Relaxed structures: P63/mmc Mg(0001) on P6/mmm AlB2(0001)

12 cells of Mg(0001) on 13 of AlB2(0001), with [01-10] along [7-5-20]; the film is strained by −1.0% and −1.0% in the plane and +0.6% along its normal. The learned potential PET-MAD placed the film on the substrate, for up to three pairs of terminations. DFT then relaxed up to 6 Å on each side of the interface, with the rest of the substrate held and the rest of the film rigid, and the same atoms of each slab alone.

The interface (Al52B104Mg60), relaxed in r2SCAN+rVV10:
216
Lattice="-2.9883 10.3518 0 -7.4708 -7.7639 0 0 0 38.4" pbc="T T F"
Al -7.466 -7.755 7.398
Al -5.972 -5.167 7.398
Al -7.466 -2.579 7.398
Al -4.478 -2.579 7.398
Al -8.96 0.009 7.398
Al -5.972 0.009 7.398
Al -2.984 0.009 7.398
Al -7.466 2.597 7.398
Al -4.478 2.597 7.398
Al -1.49 2.597 7.398
Al -5.972 5.185 7.398
Al -2.984 5.185 7.398
Al -4.478 7.773 7.398
B -7.466 -6.035 9.18
B -7.464 -4.31 9.18
B -4.476 -4.31 9.18
B -5.972 -3.447 9.18
B -8.958 -1.722 9.18
B -5.97 -1.722 9.18
B -2.982 -1.722 9.18
B -7.466 -0.859 9.18
B -4.478 -0.859 9.18
B -1.489 -0.859 9.18
B -7.464 0.866 9.18
B -4.476 0.866 9.18
B -1.487 0.866 9.18
B -8.96 1.729 9.18
B -5.972 1.729 9.18
B -2.983 1.729 9.18
B -8.958 3.454 9.18
B -5.97 3.454 9.18
B -2.982 3.454 9.18
B -7.466 4.317 9.18
B -4.477 4.317 9.18
B -1.489 4.317 9.18
B -4.476 6.042 9.18
B -5.972 6.905 9.18
B -2.983 6.905 9.18
B -2.982 8.63 9.18
Al -5.978 -5.172 10.769
Al -7.472 -2.584 10.769
Al -4.484 -2.584 10.769
Al -8.966 0.004 10.769
Al -5.978 0.004 10.769
Al -2.99 0.004 10.769
Al -0.001 0.004 10.769
Al -7.472 2.592 10.769
Al -4.484 2.592 10.769
Al -1.495 2.592 10.769
Al -5.978 5.18 10.769
Al -2.99 5.18 10.769
Al -4.484 7.768 10.769
B -7.471 -6.039 12.394
B -7.471 -4.313 12.394
B -4.482 -4.313 12.394
B -5.977 -3.451 12.394
B -8.965 -1.725 12.394
B -5.977 -1.725 12.394
B -2.988 -1.725 12.394
B -7.471 -0.863 12.394
B -4.482 -0.863 12.394
B -1.494 -0.863 12.394
B -7.471 0.863 12.394
B -4.482 0.863 12.394
B -1.494 0.863 12.394
B -8.965 1.725 12.394
B -5.977 1.725 12.394
B -2.988 1.725 12.394
B -8.965 3.451 12.394
B -5.977 3.451 12.394
B -2.988 3.451 12.394
B -7.471 4.313 12.394
B -4.482 4.313 12.394
B -1.494 4.313 12.394
B -4.482 6.039 12.394
B -5.977 6.901 12.394
B -2.988 6.901 12.394
B -2.988 8.627 12.394
Al -5.977 -5.176 14.027
Al -7.471 -2.588 14.027
Al -4.482 -2.588 14.027
Al -8.965 0 14.027
Al -5.977 0 14.027
Al -2.988 0 14.027
Al 0 0 14.027
Al -7.471 2.588 14.027
Al -4.482 2.588 14.027
Al -1.494 2.588 14.027
Al -5.977 5.176 14.027
Al -2.988 5.176 14.027
Al -4.482 7.764 14.027
B -7.47 -6.041 15.643
B -7.471 -4.316 15.642
B -4.482 -4.316 15.64
B -5.977 -3.452 15.639
B -8.966 -1.729 15.639
B -5.977 -1.727 15.635
B -2.987 -1.729 15.636
B -7.471 -0.864 15.636
B -4.482 -0.865 15.635
B -1.493 -0.865 15.642
B -7.47 0.859 15.636
B -4.482 0.858 15.637
B -1.493 0.858 15.642
B -8.965 1.724 15.637
B -5.976 1.721 15.634
B -2.986 1.722 15.639
B -8.964 3.449 15.642
B -5.976 3.447 15.639
B -2.988 3.446 15.641
B -7.471 4.31 15.641
B -4.481 4.309 15.642
B -1.493 4.311 15.642
B -4.482 6.036 15.641
B -5.977 6.898 15.642
B -2.989 6.9 15.642
B -2.988 8.623 15.639
Al -5.978 -5.185 17.314
Al -7.474 -2.592 17.307
Al -4.488 -2.595 17.305
Al -8.965 -0.004 17.305
Al -5.978 -0.007 17.322
Al -2.989 -0.009 17.304
Al -0.005 -0.003 17.312
Al -7.467 2.583 17.305
Al -4.48 2.581 17.307
Al -1.49 2.584 17.314
Al -5.976 5.175 17.314
Al -2.993 5.169 17.315
Al -4.479 7.754 17.312
B -7.476 -4.318 18.842
B -4.485 -4.318 18.843
B -5.984 -3.453 18.834
B -8.965 -1.725 18.833
B -5.984 -1.722 18.81
B -2.996 -1.736 18.831
B -7.466 -0.858 18.811
B -4.495 -0.871 18.808
B -1.499 -0.871 18.842
B -4.489 0.843 18.811
B -1.495 0.849 18.839
B -7.459 0.857 18.808
B -8.959 1.722 18.831
B -5.97 1.708 18.808
B -2.989 1.711 18.832
B -8.959 3.446 18.839
B -5.969 3.438 18.834
B -2.989 3.438 18.845
B -7.469 4.304 18.842
B -4.478 4.304 18.841
B -1.494 4.311 18.846
B -5.983 6.893 18.84
B -2.988 6.9 18.839
B -2.984 8.621 18.841
B -7.472 -6.045 18.858
B -4.482 6.031 18.857
Mg -5.993 -5.172 20.642
Mg -4.587 -2.568 20.602
Mg -7.491 -2.486 20.6
Mg -3.073 -0.084 20.604
Mg -8.888 0.07 20.603
Mg -7.368 2.548 20.601
Mg -4.459 2.473 20.601
Mg -10.445 2.588 20.644
Mg -1.5 2.564 20.644
Mg -5.96 5.152 20.643
Mg -2.981 5.19 20.646
Mg -4.504 7.749 20.645
Mg -5.977 -0.008 22.739
Mg -7.472 -6.048 23.227
Mg -4.483 6.033 23.232
Mg -3.737 9.048 23.249
Mg -6.612 -3.059 23.271
Mg -3.66 -2.093 23.271
Mg -8.944 -0.978 23.271
Mg -3.019 0.965 23.271
Mg -8.301 2.073 23.267
Mg -5.335 3.04 23.271
Mg -2.244 3.872 23.255
Mg -7.471 5.17 23.25
Mg -7.953 -4.327 25.818
Mg -4.965 -3.464 25.818
Mg -7.206 -1.307 25.818
Mg -4.218 -0.445 25.818
Mg -1.229 0.418 25.818
Mg -9.447 0.849 25.818
Mg -6.459 1.712 25.818
Mg -3.471 2.575 25.818
Mg -8.7 3.869 25.818
Mg -5.712 4.731 25.818
Mg -2.724 5.594 25.818
Mg -4.965 7.75 25.818
Mg -7.455 -6.054 28.426
Mg -6.708 -3.035 28.426
Mg -3.72 -2.172 28.426
Mg -8.949 -0.878 28.426
Mg -5.961 -0.016 28.426
Mg -2.973 0.847 28.426
Mg -8.202 2.141 28.426
Mg -5.214 3.004 28.426
Mg -2.225 3.866 28.426
Mg -7.455 5.16 28.426
Mg -4.467 6.023 28.426
Mg -3.72 9.042 28.426
Mg -7.953 -4.327 31.055
Mg -4.965 -3.465 31.055
Mg -7.206 -1.308 31.055
Mg -4.218 -0.445 31.055
Mg -1.229 0.417 31.055
Mg -9.447 0.849 31.055
Mg -6.459 1.711 31.055
Mg -3.471 2.574 31.055
Mg -8.7 3.868 31.055
Mg -5.712 4.73 31.055
Mg -2.724 5.593 31.055
Mg -4.965 7.75 31.055

The strained slab of P63/mmc Mg(0001) alone (Mg60), relaxed in r2SCAN+rVV10:
60
Lattice="-2.9883 10.3518 0 -7.4708 -7.7639 0 0 0 24" pbc="T T F"
Mg -7.972 -4.321 6.767
Mg -4.983 -3.458 6.769
Mg -7.224 -1.301 6.77
Mg -4.233 -0.44 6.766
Mg -1.248 0.423 6.768
Mg -9.465 0.855 6.769
Mg -6.475 1.719 6.769
Mg -3.49 2.58 6.769
Mg -8.718 3.876 6.766
Mg -5.729 4.738 6.77
Mg -2.741 5.601 6.768
Mg -4.983 7.759 6.765
Mg -7.473 -6.044 9.397
Mg -6.724 -3.026 9.395
Mg -3.735 -2.164 9.396
Mg -8.965 -0.867 9.4
Mg -5.975 -0.008 9.396
Mg -2.99 0.855 9.396
Mg -8.22 2.15 9.392
Mg -5.232 3.014 9.397
Mg -2.242 3.876 9.395
Mg -7.473 5.168 9.397
Mg -4.483 6.032 9.395
Mg -3.736 9.052 9.395
Mg -7.971 -4.321 11.997
Mg -4.983 -3.458 11.997
Mg -7.224 -1.302 11.997
Mg -4.236 -0.439 11.997
Mg -1.247 0.424 11.997
Mg -9.465 0.855 11.997
Mg -6.477 1.718 11.997
Mg -3.488 2.58 11.997
Mg -8.718 3.874 11.997
Mg -5.73 4.737 11.997
Mg -2.741 5.599 11.997
Mg -4.983 7.756 11.997
Mg -7.473 -6.049 14.606
Mg -6.726 -3.029 14.606
Mg -3.737 -2.167 14.606
Mg -8.967 -0.873 14.606
Mg -5.979 -0.01 14.606
Mg -2.99 0.853 14.606
Mg -8.22 2.147 14.606
Mg -5.231 3.009 14.606
Mg -2.243 3.872 14.606
Mg -7.473 5.166 14.606
Mg -4.484 6.029 14.606
Mg -3.737 9.048 14.606
Mg -7.971 -4.322 17.235
Mg -4.983 -3.459 17.235
Mg -7.224 -1.302 17.235
Mg -4.236 -0.44 17.235
Mg -1.247 0.423 17.235
Mg -9.465 0.854 17.235
Mg -6.477 1.717 17.235
Mg -3.488 2.58 17.235
Mg -8.718 3.874 17.235
Mg -5.73 4.736 17.235
Mg -2.741 5.599 17.235
Mg -4.983 7.755 17.235

The interface (Al52B104Mg60), relaxed in r2SCAN+rVV10:
216
Lattice="-2.9883 10.3518 0 -7.4708 -7.7639 0 0 0 38.4" pbc="T T F"
B -7.458 -6.027 7.095
B -7.457 -4.302 7.096
B -4.469 -4.302 7.096
B -5.964 -3.439 7.095
B -8.952 -1.714 7.096
B -5.963 -1.714 7.096
B -2.975 -1.714 7.096
B -7.458 -0.851 7.095
B -4.47 -0.851 7.095
B -1.481 -0.851 7.095
B -7.457 0.874 7.096
B -4.469 0.874 7.096
B -1.481 0.874 7.096
B -8.952 1.737 7.095
B -5.964 1.737 7.095
B -2.975 1.737 7.095
B -8.952 3.462 7.096
B -5.963 3.462 7.096
B -2.975 3.462 7.096
B -7.458 4.325 7.095
B -4.47 4.325 7.095
B -1.481 4.325 7.095
B -4.469 6.05 7.096
B -5.964 6.913 7.095
B -2.975 6.913 7.095
B -2.975 8.637 7.096
Al -5.965 -5.166 8.6
Al -7.459 -2.578 8.6
Al -4.471 -2.578 8.6
Al -8.953 0.01 8.6
Al -5.965 0.01 8.6
Al -2.976 0.01 8.6
Al -10.447 2.598 8.6
Al -7.459 2.598 8.6
Al -4.471 2.598 8.6
Al -1.482 2.598 8.6
Al -5.965 5.186 8.6
Al -2.976 5.186 8.6
Al -4.471 7.774 8.6
B -7.463 -6.038 10.345
B -7.462 -4.313 10.344
B -4.474 -4.313 10.344
B -5.968 -3.45 10.345
B -8.956 -1.725 10.344
B -5.968 -1.725 10.344
B -2.98 -1.725 10.344
B -7.463 -0.862 10.345
B -4.474 -0.862 10.345
B -1.486 -0.862 10.345
B -7.462 0.863 10.344
B -4.474 0.863 10.344
B -1.485 0.863 10.344
B -8.957 1.726 10.345
B -5.968 1.726 10.345
B -2.98 1.726 10.345
B -8.956 3.451 10.344
B -5.968 3.451 10.344
B -2.98 3.451 10.344
B -7.463 4.314 10.345
B -4.474 4.314 10.345
B -1.486 4.314 10.345
B -4.474 6.039 10.344
B -5.968 6.902 10.345
B -2.98 6.902 10.345
B -2.98 8.627 10.344
Al -5.977 -5.176 11.944
Al -7.471 -2.588 11.944
Al -4.482 -2.588 11.944
Al -8.965 0 11.944
Al -5.977 0 11.944
Al -2.988 0 11.944
Al 0 0 11.944
Al -7.471 2.588 11.944
Al -4.482 2.588 11.944
Al -1.494 2.588 11.944
Al -5.977 5.176 11.944
Al -2.988 5.176 11.944
Al -4.482 7.764 11.944
B -7.471 -6.039 13.577
B -7.471 -4.313 13.577
B -4.482 -4.313 13.577
B -5.977 -3.451 13.577
B -8.965 -1.725 13.577
B -5.977 -1.725 13.577
B -2.988 -1.725 13.577
B -7.471 -0.863 13.577
B -4.482 -0.863 13.577
B -1.494 -0.863 13.577
B -7.471 0.863 13.577
B -4.482 0.863 13.577
B -1.494 0.863 13.577
B -8.965 1.725 13.577
B -5.977 1.725 13.577
B -2.988 1.725 13.577
B -8.965 3.451 13.577
B -5.977 3.451 13.577
B -2.988 3.451 13.577
B -7.471 4.313 13.577
B -4.482 4.313 13.577
B -1.494 4.313 13.577
B -4.482 6.039 13.577
B -5.977 6.901 13.577
B -2.988 6.901 13.577
B -2.988 8.627 13.577
Al -5.978 -5.174 15.219
Al -7.476 -2.59 15.219
Al -4.483 -2.592 15.219
Al -8.97 0.005 15.215
Al -5.978 -0.006 15.212
Al -2.987 -0.007 15.216
Al -0.002 0.003 15.218
Al -7.468 2.591 15.215
Al -4.478 2.584 15.218
Al -1.495 2.585 15.219
Al -5.975 5.177 15.22
Al -2.991 5.176 15.218
Al -4.485 7.766 15.218
B -7.47 -6.037 16.819
B -7.479 -4.313 16.845
B -4.485 -4.314 16.829
B -5.983 -3.46 16.832
B -8.98 -1.725 16.835
B -5.986 -1.738 16.832
B -2.992 -1.73 16.826
B -7.48 -0.869 16.829
B -4.483 -0.878 16.832
B -1.495 -0.863 16.837
B -7.472 0.865 16.837
B -4.477 0.85 16.834
B -1.493 0.862 16.843
B -8.966 1.737 16.829
B -5.967 1.721 16.832
B -2.98 1.714 16.819
B -2.989 3.444 16.841
B -8.962 3.462 16.837
B -5.967 3.453 16.826
B -7.464 4.316 16.838
B -4.475 4.311 16.843
B -1.501 4.307 16.823
B -4.486 6.041 16.823
B -2.995 6.907 16.839
B -2.996 8.638 16.829
B -5.979 6.897 16.854
Al -7.41 -7.659 18.541
Al -5.978 -5.151 18.53
Al -4.559 -2.671 18.533
Al -7.624 -2.591 18.532
Al -6.008 -0.091 18.452
Al -2.981 -0.081 18.527
Al -9.024 0.125 18.488
Al -4.376 2.474 18.528
Al -7.339 2.63 18.487
Al -5.902 5.176 18.538
Al -3.025 5.219 18.526
Al -4.524 7.818 18.539
Al -1.493 2.556 18.556
Mg -7.345 -5.774 20.977
Mg -6.423 -2.71 21.012
Mg -3.508 -1.779 20.972
Mg -2.857 1.28 20.983
Mg -5.183 3.413 20.996
Mg -2.012 4.172 20.972
Mg -7.354 5.504 20.962
Mg -4.317 6.301 20.957
Mg -3.612 9.283 20.985
Mg -8.729 -0.684 21.066
Mg -5.791 0.411 21.105
Mg -8.201 2.4 21.058
Mg -6.084 6.788 23.535
Mg -6.085 -4.446 23.561
Mg -8.302 -2.304 23.594
Mg -5.322 -1.407 23.577
Mg -2.356 -0.529 23.558
Mg -7.587 0.736 23.602
Mg -4.586 1.64 23.593
Mg -1.6 2.473 23.576
Mg -9.851 2.894 23.583
Mg -6.854 3.766 23.565
Mg -3.834 4.631 23.555
Mg -3.096 7.634 23.565
Mg -7.327 -5.725 26.171
Mg -6.58 -2.705 26.171
Mg -3.592 -1.843 26.171
Mg -8.822 -0.549 26.171
Mg -5.833 0.314 26.171
Mg -2.845 1.176 26.171
Mg -8.074 2.47 26.171
Mg -5.086 3.333 26.171
Mg -2.098 4.196 26.171
Mg -7.327 5.49 26.171
Mg -4.339 6.352 26.171
Mg -3.592 9.372 26.171
Mg -6.082 -4.433 28.78
Mg -8.323 -2.276 28.78
Mg -5.335 -1.414 28.78
Mg -2.347 -0.551 28.78
Mg -7.576 0.743 28.78
Mg -4.588 1.606 28.78
Mg -1.6 2.468 28.78
Mg -9.818 2.899 28.78
Mg -6.829 3.762 28.78
Mg -3.841 4.625 28.78
Mg -6.082 6.781 28.78
Mg -3.094 7.644 28.78
Mg -7.327 -5.725 31.409
Mg -6.58 -2.706 31.409
Mg -3.592 -1.844 31.409
Mg -8.822 -0.55 31.409
Mg -5.833 0.313 31.409
Mg -2.845 1.176 31.409
Mg -8.075 2.47 31.409
Mg -5.086 3.332 31.409
Mg -2.098 4.195 31.409
Mg -7.327 5.489 31.409
Mg -4.339 6.352 31.409
Mg -3.592 9.371 31.409
